Relaxed structures: Fm-3m YB12(100) on F-43m ZnS(100)

1 cell of YB12(100) on 2 of ZnS(100), with [01-1] along [001]; the film is strained by +1.4% and +1.4% in the plane and −0.7% along its normal. The learned potential PET-MAD placed the film on the substrate, for up to three pairs of terminations. DFT then relaxed up to 6 Å on each side of the interface, with the rest of the substrate held and the rest of the film rigid, and the same atoms of each slab alone.

The interface (36 B, 14 S, 3 Y and 14 Zn atoms), relaxed in r2SCAN+rVV10:
67
Lattice="3.7975 3.7975 0 -3.7975 3.7975 0 0 0 43.2" pbc="T T F"
Zn 1.893 1.901 7.279
S -0.215 1.901 7.479
S 0.205 5.699 7.475
Zn -0.002 0.001 8.866
Zn -0.002 3.801 8.866
S -1.901 3.815 10.218
S 1.896 3.783 10.216
Zn -1.898 1.899 11.556
Zn 1.899 1.901 11.578
S 0 1.899 12.9
S 0 5.696 12.9
Zn 0 0 14.242
Zn 0 3.797 14.242
S -1.899 3.798 15.585
S 1.899 3.797 15.585
Zn -1.899 1.899 16.927
Zn 1.899 1.899 16.927
S 0 1.899 18.27
S 0 5.696 18.27
Zn 0.013 3.797 19.599
Zn 3.789 3.797 19.614
S -1.885 3.794 20.93
S 1.89 3.794 20.957
Zn -1.887 1.919 22.281
Zn -1.888 5.669 22.282
S 0 1.772 23.637
S 0.002 5.81 23.637
Zn 0.476 3.789 24.567
Y -3.614 3.783 26.115
B 1.497 2.84 26.298
B 1.498 4.727 26.298
B -1.247 2.257 26.528
B -1.248 5.31 26.528
B -1.284 3.783 27.288
B 0.171 2.466 27.439
B 0.171 5.101 27.439
B 1.382 3.783 27.704
B -2.43 3.784 28.617
B 0.138 1.268 28.701
B 0.138 6.3 28.699
B 2.637 3.783 28.848
B -2.337 2.539 29.936
B -2.333 5.027 29.935
B -1.101 1.336 29.976
Y 0.151 3.784 30.005
B -1.096 6.23 29.977
B 0.171 1.265 31.204
B -2.342 3.785 31.205
B 2.689 3.783 31.209
B 0.174 6.304 31.212
B 0.174 2.529 32.426
B -1.122 3.785 32.439
B 1.472 3.784 32.444
B 0.174 5.038 32.43
Y -3.624 3.783 33.499
B -1.124 2.515 33.702
B 1.469 2.513 33.702
B -1.126 5.051 33.704
B 1.472 5.056 33.703
B 0.173 2.313 34.904
B 0.172 5.251 34.905
B -0.779 3.783 35.131
B 1.13 3.784 35.128
B 0.177 0.835 35.91
B 0.172 6.733 35.917
B -2.194 3.777 35.962
B 2.545 3.781 35.962

The strained slab of Fm-3m YB12(100) alone (36 B and 3 Y atoms), relaxed in r2SCAN+rVV10:
39
Lattice="3.7975 3.7975 0 -3.7975 3.7975 0 0 0 23.04" pbc="T T F"
B 1.489 2.819 6.641
B 1.49 4.739 6.641
Y -3.67 3.779 6.765
B -1.266 2.259 6.92
B -1.267 5.299 6.922
B -1.294 3.779 7.727
B 0.166 2.478 7.83
B 0.166 5.081 7.829
B 1.4 3.779 8.058
B 0.138 1.279 9.116
B -2.423 3.779 9.071
B 0.139 6.28 9.115
B 2.653 3.779 9.221
B -1.113 1.318 10.386
B -2.357 2.515 10.361
Y 0.146 3.78 10.386
B -2.354 5.043 10.36
B -1.109 6.24 10.387
B 0.157 1.26 11.624
B -2.356 3.781 11.626
B 2.675 3.779 11.63
B 0.16 6.299 11.632
B 0.159 2.525 12.846
B -1.136 3.78 12.86
B 1.458 3.779 12.864
B 0.16 5.034 12.851
Y -3.638 3.778 13.919
B -1.138 2.511 14.123
B 1.455 2.508 14.122
B -1.14 5.047 14.124
B 1.458 5.052 14.123
B 0.159 2.309 15.324
B 0.158 5.247 15.325
B 1.116 3.779 15.548
B -0.793 3.778 15.552
B 0.163 0.83 16.331
B 0.158 6.729 16.337
B -2.208 3.773 16.382
B 2.53 3.777 16.382

The interface (36 B, 14 S, 3 Y and 14 Zn atoms), relaxed in r2SCAN+rVV10:
67
Lattice="3.7975 3.7975 0 -3.7975 3.7975 0 0 0 43.2" pbc="T T F"
Zn 1.893 1.901 7.516
S -0.215 1.901 7.716
S 0.205 5.699 7.712
Zn -0.002 0.001 9.103
Zn -0.002 3.801 9.103
S -1.901 3.815 10.455
S 1.896 3.783 10.453
Zn -1.898 1.899 11.793
Zn 1.899 1.901 11.815
S 0 1.899 13.137
S 0 5.696 13.137
Zn 0 0 14.479
Zn 0 3.797 14.479
S -1.899 3.798 15.822
S 1.899 3.797 15.822
Zn -1.899 1.899 17.165
Zn 1.899 1.899 17.165
S 0 1.899 18.507
S 0 5.696 18.507
Zn 0 3.798 19.841
Zn -0.001 0 19.854
S -1.89 3.799 21.188
S 1.889 3.795 21.188
Zn -1.899 1.898 22.532
Zn 1.897 1.898 22.55
S -0.017 1.774 23.844
S 0.015 5.822 23.842
Zn 0.012 3.805 25.09
B 0.394 1.789 25.814
B -0.403 5.821 25.814
B 1.862 2.747 26.145
B -1.87 4.864 26.148
B -0.922 1.884 26.927
B 0.913 5.728 26.926
B -1.895 3.379 27.139
B 1.885 4.232 27.136
B -0.62 0.626 28.364
B -0.613 3.179 28.369
B 0.605 4.433 28.37
B 0.606 6.982 28.363
Y 1.894 1.909 28.557
B -0.605 1.905 29.623
B -1.904 3.171 29.643
B 1.894 4.441 29.649
B 0.596 5.706 29.625
B 0.617 1.906 30.866
B 1.893 3.189 30.872
B -1.904 4.423 30.865
B -0.624 5.705 30.871
B 0.604 0.617 32.108
Y -1.903 1.906 32.14
B 0.602 3.197 32.108
B 3.186 3.201 32.108
B -0.613 4.412 32.106
B 0.613 1.907 33.344
B 1.893 3.184 33.343
B -1.904 4.427 33.343
B -0.623 5.705 33.341
B -0.591 1.907 34.605
B -1.905 3.221 34.6
B 1.893 4.382 34.609
B 0.581 5.705 34.604
B -0.577 0.584 35.693
Y 1.891 1.904 35.696
B -3.219 3.231 35.702
B -0.591 3.229 35.703
B 0.566 4.381 35.695

The strained slab of Fm-3m YB12(100) alone (36 B and 3 Y atoms), relaxed in r2SCAN+rVV10:
39
Lattice="3.7975 3.7975 0 -3.7975 3.7975 0 0 0 23.04" pbc="T T F"
B 0.481 1.907 6.744
B 1.89 2.753 6.718
B -1.908 4.859 6.717
B -0.499 5.705 6.743
B -0.941 1.907 7.558
B 0.923 5.704 7.557
B -1.908 3.377 7.738
B 1.89 4.235 7.738
B -0.629 0.629 8.969
B -0.628 3.186 8.967
B 0.61 4.427 8.969
B 0.61 6.983 8.967
Y 1.89 1.908 9.199
B -0.599 1.908 10.224
B 0.582 5.706 10.226
B -1.907 3.154 10.269
B 1.89 4.458 10.273
B 0.613 1.906 11.478
B 1.889 3.19 11.483
B -1.908 4.423 11.476
B -0.629 5.705 11.482
B 0.6 0.617 12.719
B 0.598 3.197 12.719
B 3.182 3.201 12.719
B -0.617 4.412 12.717
Y -1.907 1.907 12.752
B 0.609 1.907 13.955
B 1.889 3.184 13.955
B -1.908 4.428 13.954
B -0.627 5.705 13.952
B -0.595 1.908 15.217
B -1.909 3.222 15.212
B 1.889 4.382 15.22
B 0.577 5.705 15.215
B -0.581 0.584 16.305
Y 1.887 1.905 16.308
B -3.223 3.231 16.314
B -0.595 3.23 16.314
B 0.562 4.382 16.307

The interface (36 B, 14 S, 3 Y and 14 Zn atoms), relaxed in r2SCAN+rVV10:
67
Lattice="3.7975 3.7975 0 -3.7975 3.7975 0 0 0 43.2" pbc="T T F"
S -0.004 1.899 6.694
Zn -0.004 0.452 8.303
Zn -0.002 3.349 8.302
S -1.901 3.801 9.565
S 1.893 3.801 9.567
Zn -1.876 5.699 10.919
Zn 1.87 5.699 10.921
S -0.003 1.899 12.247
S -0.003 5.697 12.276
Zn 0 0 13.602
Zn 0 3.797 13.602
S -1.899 3.798 14.945
S 1.899 3.797 14.945
Zn -1.899 1.899 16.287
Zn 1.899 1.899 16.287
S 0 1.899 17.63
S 0 5.696 17.63
Zn 0 0 18.972
Zn 0 3.797 18.972
S -1.888 3.795 20.299
S 1.885 3.796 20.311
Zn -1.899 1.904 21.642
Zn -1.898 5.687 21.64
S 0 1.726 22.991
S -0.001 5.862 22.993
Zn -0.155 3.794 23.779
Zn 3.468 3.793 24.864
S -1.761 3.785 25.386
B -1.725 2.482 26.845
B -1.725 5.084 26.846
B -0.623 1.198 26.898
B -0.622 6.366 26.906
Y 0.754 3.783 26.966
B 0.735 1.26 28.004
B 0.737 6.307 28.006
B -1.708 3.783 28.09
B 3.199 3.784 28.106
B 0.745 2.482 29.273
B -0.525 3.784 29.323
B 2.005 3.784 29.33
B 0.745 5.086 29.275
B -0.524 2.475 30.544
B 2.015 2.476 30.545
Y -3.046 3.784 30.523
B -0.528 5.091 30.543
B 2.019 5.091 30.544
B 0.747 2.507 31.799
B -0.536 3.784 31.796
B 2.028 3.786 31.792
B 0.744 5.063 31.79
B 0.747 1.241 33.017
B -1.753 3.784 33.031
B 3.248 3.785 33.026
B 0.746 6.327 33.012
Y 0.746 3.783 34.086
B -0.553 1.254 34.291
B -1.755 2.513 34.288
B -1.752 5.056 34.29
B -0.551 6.313 34.289
B 0.744 1.454 35.491
B 0.746 6.111 35.49
B -2.094 3.784 35.714
B 3.591 3.783 35.718
B 0.745 2.936 36.503
B -0.68 3.782 36.548
B 2.177 3.777 36.548
B 0.75 4.633 36.497
